Relaxed surfaces of TiF2Cl2 (I4/mmm)

Miller indices refer to the conventional cell with roughly a = 3.9 Å, c = 13.7 Å. A slab's termination, or an adsorbate's site, needn't be the most stable one. Unless it was free, the lattice is the bulk crystal's, which may come from another functional.

A (101) slab (20 Cl, 20 F and 10 Ti atoms), relaxed in r2SCAN+rVV10:
50
Lattice="7.7465 0 0 -1.9366 7.1676 0 0 0 33.346" pbc="T T F"
F 0.234 0.223 7.422
Cl 1.875 5.217 7.885
Cl 3.628 1.657 8.055
Cl 5.681 4.799 8.891
Ti 1.914 6.97 9.143
Ti 5.825 7.031 9.11
F 3.821 7.082 9.145
F 0.027 6.873 9.51
Cl 0.035 1.982 9.841
F 2.085 6.88 11.013
F 5.639 6.598 11.159
Cl 1.974 4.148 11.981
Cl 5.857 3.942 12.513
F 0.011 6.171 12.834
Ti 5.8 6.133 12.932
Ti 1.935 6.169 12.941
F 3.861 6.109 13.081
Cl 3.873 1.146 13.498
Cl 0.036 1.068 13.669
F 1.845 5.55 14.712
F 5.857 5.592 14.873
Cl 1.959 2.943 15.967
Cl 5.795 2.911 16.243
F 0 5.075 16.673
Ti 1.932 5.056 16.666
F 3.873 5.075 16.673
Ti 5.814 5.093 16.68
Cl 3.888 0.071 17.102
Cl 7.724 0.038 17.379
F 1.889 4.557 18.473
F 5.902 4.599 18.634
Cl 1.901 1.914 19.677
Cl 5.81 1.835 19.848
F 3.886 4.04 20.265
Ti 1.946 4.016 20.414
Ti 5.812 3.98 20.405
F -0.011 3.978 20.512
Cl 1.889 6.207 20.833
Cl 5.772 6.001 21.365
F 2.107 3.551 22.187
F 5.661 3.269 22.333
Cl 1.902 0.999 23.505
F -0.027 3.276 23.836
Ti 1.921 3.118 24.236
F 3.925 3.067 24.201
Ti 5.833 3.179 24.203
Cl 2.065 5.35 24.455
Cl 6.056 1.324 25.291
Cl 5.871 4.932 25.461
F 1.702 2.759 25.924

A (103) slab (24 Cl, 24 F and 12 Ti atoms), relaxed in r2SCAN+rVV10:
60
Lattice="7.7465 0 0 -1.9366 9.021 0 0 0 32.4781" pbc="T T F"
Cl 1.739 8.435 6.774
F 0.283 1.061 7.468
Cl 5.818 7.097 7.61
F 5.772 -0.001 8.78
Ti -1.912 8.999 8.802
Ti 1.916 9.017 8.846
Cl 3.697 2.121 9.123
F 0.049 8.706 9.175
Cl 1.879 4.989 10.169
F 2.165 7.871 10.331
Cl -0.003 1.528 10.415
F 5.534 7.672 10.421
Cl 5.804 4.684 10.507
F -0.028 6.662 11.655
Ti 1.904 6.501 11.814
Ti 5.776 6.497 11.812
F 3.819 6.3 11.997
F 1.663 5.228 13.192
Cl 1.927 8.232 13.2
Cl 1.97 2.334 13.265
F 6.073 5.206 13.328
Cl 5.792 2.228 13.411
Cl 5.741 8.08 13.377
F 3.881 4.174 14.563
Ti 1.945 4 14.742
Ti 5.819 4.005 14.754
F 0.015 3.826 14.937
Cl 1.92 5.801 16.046
F 2.196 2.825 16.21
Cl -0.008 8.949 16.216
F 5.55 2.744 16.268
Cl 5.817 5.641 16.263
Cl 3.89 8.789 16.432
F -0.015 1.743 17.541
Ti 1.928 1.564 17.724
Ti 5.802 1.569 17.736
F 3.866 1.395 17.915
Cl 1.955 3.341 19.067
Cl 0.069 6.511 19.101
F 1.673 0.364 19.15
Cl 5.776 3.236 19.213
F 6.083 0.342 19.286
Cl 3.883 6.358 19.278
F 1.991 8.29 20.481
Ti 0.034 8.094 20.666
Ti 3.906 8.089 20.664
F 5.838 7.928 20.823
Cl 1.943 0.886 21.971
Cl 0.003 4.041 22.063
F 3.645 6.72 22.147
F 0.276 6.918 22.057
Cl 5.868 0.58 22.309
F 5.761 5.884 23.303
Cl 4.05 3.449 23.355
Ti 3.894 5.573 23.632
Ti -0.025 5.591 23.676
F 1.974 5.57 23.698
Cl -0.008 7.493 24.868
F -0.283 4.508 25.01
Cl 4.071 6.155 25.704

A (112) slab (12 Cl, 12 F and 6 Ti atoms), relaxed in r2SCAN+rVV10:
30
Lattice="5.4776 0 0 0 7.4246 0 0 0 29.9739" pbc="T T F"
Cl 0.569 6.216 7.217
F 3.658 0.405 8.047
Cl 0.561 2.147 8.624
Ti 5.246 0.13 8.73
F 1.376 7.028 9.929
Cl 2.816 4.463 10.239
F 4.345 6.928 10.307
Ti 2.616 6.466 11.222
Cl 2.709 1.085 12.093
F 1.138 5.931 12.314
F 3.798 5.814 12.683
Cl 5.423 3.334 12.875
Ti 5.348 5.393 13.725
Cl 5.445 0.05 14.503
F 1.449 4.956 14.827
F 4.188 4.842 15.147
Cl 2.706 2.323 15.471
Ti 2.609 4.405 16.249
Cl 2.684 6.464 17.099
F 1.059 3.984 17.291
F 3.877 3.867 17.66
Cl 5.448 1.288 17.881
Ti 5.355 3.332 18.752
F 1.606 2.87 19.667
Cl 0.077 5.335 19.735
F 4.115 2.77 20.045
Ti 2.507 2.243 21.244
Cl 3.3 0.226 21.35
F 0.92 1.968 21.927
Cl 3.308 3.582 22.757

A (110) slab (12 Cl, 12 F and 6 Ti atoms), relaxed in r2SCAN+rVV10:
30
Lattice="5.4776 0 0 -2.7388 6.901 0 0 0 31.1328" pbc="T T F"
F 1.624 0 7.644
Cl 4.73 1.822 7.913
Cl 1.991 5.079 7.913
Ti 0.192 0 8.643
F 1.351 0 10.167
F 4.295 0 10.189
Ti 2.89 0 11.439
Cl 2.764 2.228 11.371
Cl 0.025 4.673 11.371
F 4.185 0 12.844
F 1.511 0 12.859
Ti 0.143 0 14.193
Cl 0.062 2.226 14.175
Cl 2.801 4.675 14.175
F 1.492 0 15.553
F 4.231 0 15.58
Ti 2.882 0 16.94
Cl 2.801 2.226 16.958
Cl 0.062 4.675 16.958
F 1.446 0 18.289
F 4.25 0 18.274
Ti 0.151 0 19.693
Cl 0.025 2.228 19.762
Cl 2.764 4.673 19.762
F 1.557 0 20.944
F 4.09 0 20.966
Ti 2.93 0 22.49
Cl 1.991 1.822 23.219
Cl -0.748 5.079 23.219
F 4.363 0 23.488

A (116) slab (12 Cl, 12 F and 6 Ti atoms), relaxed in r2SCAN+rVV10:
30
Lattice="5.4776 0 0 0 10.73 0 0 0 25.2688" pbc="T T F"
F 4.77 0.407 7.144
Cl 1.944 1.53 8.009
Cl 2.743 6.99 8.125
Ti 0.276 0.244 8.567
F 1.373 9.442 8.805
F 4.26 9.437 9.042
Ti 2.857 8.48 9.773
Cl 5.387 4.895 10.087
Cl 5.009 1.318 10.284
F 1.337 7.448 10.66
F 4.045 7.4 10.781
Cl 2.537 9.957 11.429
Ti 0.085 6.464 11.662
Cl 2.631 2.961 12.011
F 1.502 5.577 12.558
F 4.241 5.397 12.711
Cl 5.37 8.012 13.258
Ti 2.824 4.51 13.607
Cl 5.275 1.016 13.84
F 1.307 3.574 14.488
F 4.075 3.526 14.608
Cl 2.27 9.656 14.985
Cl 2.649 6.078 15.182
Ti 0.119 2.494 15.495
F 1.521 1.537 16.226
F 4.112 1.532 16.464
Ti 3.015 0 16.702
Cl 0.004 3.984 17.144
Cl 4.683 9.444 17.26
F 2.031 10.567 18.125

A (114) slab (12 Cl, 12 F and 6 Ti atoms), relaxed in r2SCAN+rVV10:
30
Lattice="5.4776 0 0 2.7388 8.8107 0 0 0 27.5711" pbc="T T F"
F 4.811 0.163 7.223
Cl 1.991 1.395 7.861
Ti 0.278 0.319 8.674
Cl 5.549 5.204 9.104
F 4.076 7.686 9.318
F 6.973 7.812 9.468
Cl 5.013 1.797 10.062
Ti 5.614 6.997 10.428
Cl 2.507 3.589 11.366
F 4.175 6.08 11.536
F 6.876 6.237 11.616
Cl 5.267 8.776 11.74
Ti 2.848 5.367 12.668
Cl 5.531 1.938 13.599
F 4.19 4.512 13.697
F 1.451 4.595 13.874
Cl 2.792 7.17 13.972
Ti 5.587 3.741 14.903
Cl 2.528 0.332 15.831
F 4.137 2.871 15.955
F 1.436 3.027 16.035
Cl 5.246 5.519 16.205
Ti 2.875 2.11 17.143
Cl 2.274 7.311 17.509
F 4.234 1.296 18.103
F 1.337 1.421 18.253
Cl 2.81 3.904 18.467
Ti 3.016 8.789 18.897
Cl 4.73 7.713 19.71
F 4.811 0.134 20.349

A (001) slab (4 Cl, 4 F and 2 Ti atoms), relaxed in r2SCAN+rVV10:
10
Lattice="3.8733 0 0 0 3.8733 0 0 0 26.0553" pbc="T T F"
Cl 0 0 7.336
Ti 0 0 9.562
F 1.937 0 9.564
F 0 1.937 9.564
Cl 0 0 11.79
Cl 1.937 1.937 14.265
F 1.937 0 16.491
F 0 1.937 16.491
Ti 1.937 1.937 16.493
Cl 1.937 1.937 18.72

A (001) slab (6 Cl, 6 F and 3 Ti atoms), relaxed in r2SCAN+rVV10 with the first 5 atoms held:
15
Lattice="3.8733 0 0 0 3.8733 0 0 0 32.9563" pbc="T T F"
Cl 1.937 1.937 14.251
F 1.937 0 16.478
F 0 1.937 16.478
Ti 1.937 1.937 16.478
Cl 1.937 1.937 18.705
Cl 0 0 7.336
Ti 0 0 9.562
F 1.937 0 9.564
F 0 1.937 9.564
Cl 0 0 11.79
Cl 0 0 21.166
Ti 0 0 23.394
F 1.937 0 23.392
F 0 1.937 23.392
Cl 0 0 25.621
